Relaxed structures: Fm-3m ThSe(100) on I41/amd YSi2(001)

8 cells of ThSe(100) on 9 of YSi2(001), with [010] along [010]; the film is strained by +0.1% and +0.1% in the plane and +0.2% along its normal. The learned potential PET-MAD placed the film on the substrate, for up to three pairs of terminations. DFT then relaxed up to 6 Å on each side of the interface, with the rest of the substrate held and the rest of the film rigid, and the same atoms of each slab alone.

The interface (32 Se, 72 Si, 32 Th and 36 Y atoms), relaxed in r2SCAN+rVV10:
172
Lattice="11.8582 0 0 0 11.8582 0 0 0 38.4" pbc="T T F"
Si 1.979 3.947 6.677
Si 5.932 3.947 6.677
Si 9.885 3.947 6.677
Si 1.979 7.899 6.677
Si 5.932 7.899 6.677
Si 9.885 7.899 6.677
Si 1.979 11.852 6.677
Si 5.932 11.852 6.677
Si 9.885 11.852 6.677
Y 0.004 1.974 7.773
Y 3.957 1.974 7.773
Y 7.91 1.974 7.773
Y 0.004 5.926 7.773
Y 3.957 5.926 7.773
Y 7.91 5.926 7.773
Y 0.004 9.879 7.773
Y 3.957 9.879 7.773
Y 7.91 9.879 7.773
Si 1.98 3.949 8.965
Si 5.932 3.949 8.965
Si 9.885 3.949 8.965
Si 1.98 7.902 8.965
Si 5.932 7.902 8.965
Si 9.885 7.902 8.965
Si 1.98 11.854 8.965
Si 5.932 11.854 8.965
Si 9.885 11.854 8.965
Si 1.98 1.973 10.214
Si 5.933 1.973 10.214
Si 9.885 1.973 10.214
Si 1.98 5.926 10.214
Si 5.933 5.926 10.214
Si 9.885 5.926 10.214
Si 1.98 9.879 10.214
Si 5.933 9.879 10.214
Si 9.885 9.879 10.214
Y 0 3.952 11.405
Y 3.953 3.952 11.405
Y 7.905 3.952 11.405
Y 0 7.904 11.405
Y 3.953 7.904 11.405
Y 7.905 7.904 11.405
Y 0 11.857 11.405
Y 3.953 11.857 11.405
Y 7.905 11.857 11.405
Si 1.976 1.976 12.523
Si 5.929 1.976 12.523
Si 9.882 1.976 12.523
Si 1.976 5.929 12.523
Si 5.929 5.929 12.523
Si 9.882 5.929 12.523
Si 1.976 9.882 12.523
Si 5.929 9.882 12.523
Si 9.882 9.882 12.523
Si 0 1.976 13.774
Si 3.953 1.976 13.774
Si 7.905 1.976 13.774
Si 0 5.929 13.774
Si 3.953 5.929 13.774
Si 7.905 5.929 13.774
Si 0 9.882 13.774
Si 3.953 9.882 13.774
Si 7.905 9.882 13.774
Y 2.022 0.018 14.906
Y 5.925 0.045 14.933
Y 9.872 0.035 14.881
Y 5.867 3.946 14.9
Y 9.904 3.945 14.927
Y 2.01 7.899 14.893
Y 5.929 7.874 14.915
Y 9.873 7.872 14.874
Y 2.025 3.948 14.956
Si 11.834 9.887 16.02
Si 0.09 2.034 16.083
Si 0.07 5.862 16.074
Si 3.957 5.892 16.146
Si 4.056 9.903 16.1
Si 7.9 9.886 16.095
Si 3.954 2.012 16.186
Si 7.831 2.373 16.346
Si 7.838 5.518 16.325
Si 0.052 0.018 17.176
Si 7.892 0.095 17.243
Si 7.909 7.807 17.223
Si 0.028 7.89 17.16
Si 3.989 7.892 17.315
Si 3.986 0.024 17.381
Si 0.07 3.944 17.407
Si 3.98 3.961 17.472
Y 1.991 9.872 18.05
Y 9.967 1.905 18.195
Y 9.959 5.97 18.18
Y 9.921 9.882 18.227
Si 7.864 3.938 18.369
Y 1.968 5.98 18.436
Y 6.009 9.872 18.372
Y 2.001 1.968 18.542
Y 5.853 5.993 18.516
Y 5.836 1.915 18.592
Si 0.042 8.024 19.459
Si 0.071 11.715 19.472
Si 8.09 7.883 19.583
Si 3.818 8.102 19.641
Si 8.07 11.835 19.602
Si 3.808 11.623 19.713
Si 11.755 3.951 19.787
Si 3.859 4.072 19.86
Si 9.321 3.923 20.193
Th 1.658 9.828 21.329
Th 10.348 1.041 21.568
Th 10.35 6.76 21.55
Th 7.571 9.789 21.921
Th 1.746 3.892 22.233
Th 4.412 6.689 22.194
Th 4.436 0.81 22.425
Se 1.429 0.88 22.4
Se 7.465 0.89 22.441
Se 7.45 6.806 22.413
Se 1.42 6.921 22.399
Se 4.575 9.677 22.422
Se 10.548 9.829 22.402
Se 4.725 3.744 22.505
Th 7.637 3.857 22.563
Se 10.695 3.899 22.705
Th 1.659 0.869 25.333
Th 1.643 6.732 25.333
Th 4.514 9.806 25.348
Se 7.477 9.771 25.314
Th 7.5 0.909 25.369
Se 10.5 0.858 25.406
Th 4.434 3.853 25.388
Se 4.571 6.829 25.421
Th 7.499 6.774 25.358
Se 10.492 6.8 25.398
Se 1.537 9.733 25.446
Th 10.419 9.761 25.368
Se 4.578 0.9 25.524
Se 1.467 3.801 25.452
Th 10.332 3.832 25.473
Se 7.382 3.847 25.576
Se 1.565 0.847 28.254
Se 7.494 0.847 28.254
Se 4.529 3.812 28.254
Se 10.458 3.812 28.254
Se 1.565 6.776 28.254
Se 7.494 6.776 28.254
Se 4.529 9.741 28.254
Se 10.458 9.741 28.254
Th 4.53 0.847 28.621
Th 10.459 0.847 28.621
Th 1.565 3.811 28.621
Th 7.495 3.811 28.621
Th 4.53 6.776 28.621
Th 10.459 6.776 28.621
Th 1.565 9.74 28.621
Th 7.495 9.74 28.621
Th 1.568 0.794 31.106
Th 7.497 0.794 31.106
Th 4.533 3.759 31.106
Th 10.462 3.759 31.106
Th 1.568 6.723 31.106
Th 7.497 6.723 31.106
Th 4.533 9.688 31.106
Th 10.462 9.688 31.106
Se 4.531 0.794 31.715
Se 10.46 0.794 31.715
Se 1.566 3.759 31.715
Se 7.495 3.759 31.715
Se 4.531 6.724 31.715
Se 10.46 6.724 31.715
Se 1.566 9.688 31.715
Se 7.495 9.688 31.715

The strained slab of Fm-3m ThSe(100) alone (32 Se and 32 Th atoms), relaxed in r2SCAN+rVV10:
64
Lattice="11.8582 0 0 0 11.8582 0 0 0 23.04" pbc="T T F"
Se 1.397 1.004 6.737
Se 7.326 1.004 6.737
Se 4.361 3.968 6.737
Se 10.29 3.968 6.737
Se 1.397 6.933 6.737
Se 7.326 6.933 6.737
Se 4.361 9.897 6.737
Se 10.29 9.897 6.737
Th 4.361 1.004 7.374
Th 10.29 1.004 7.374
Th 1.397 3.968 7.374
Th 7.326 3.968 7.374
Th 4.361 6.933 7.374
Th 10.29 6.933 7.374
Th 1.397 9.897 7.374
Th 7.326 9.897 7.374
Th 1.396 1.006 9.853
Th 7.325 1.006 9.853
Th 4.361 3.97 9.853
Th 10.29 3.97 9.853
Th 1.396 6.935 9.853
Th 7.325 6.935 9.853
Th 4.361 9.899 9.853
Th 10.29 9.899 9.853
Se 4.361 1.006 10.274
Se 10.29 1.006 10.274
Se 1.396 3.971 10.274
Se 7.325 3.971 10.274
Se 4.361 6.936 10.274
Se 10.29 6.936 10.274
Se 1.396 9.9 10.274
Se 7.325 9.9 10.274
Se 1.395 1.008 12.896
Se 7.324 1.008 12.896
Se 4.36 3.973 12.896
Se 10.289 3.973 12.896
Se 1.395 6.938 12.896
Se 7.324 6.938 12.896
Se 4.36 9.902 12.896
Se 10.289 9.902 12.896
Th 4.361 1.008 13.263
Th 10.29 1.008 13.263
Th 1.396 3.972 13.263
Th 7.325 3.972 13.263
Th 4.361 6.937 13.263
Th 10.29 6.937 13.263
Th 1.396 9.902 13.263
Th 7.325 9.902 13.263
Th 1.399 0.955 15.748
Th 7.328 0.955 15.748
Th 4.363 3.92 15.748
Th 10.292 3.92 15.748
Th 1.399 6.884 15.748
Th 7.328 6.884 15.748
Th 4.363 9.849 15.748
Th 10.292 9.849 15.748
Se 4.361 0.956 16.357
Se 10.29 0.956 16.357
Se 1.397 3.92 16.357
Se 7.326 3.92 16.357
Se 4.361 6.885 16.357
Se 10.29 6.885 16.357
Se 1.397 9.849 16.357
Se 7.326 9.849 16.357
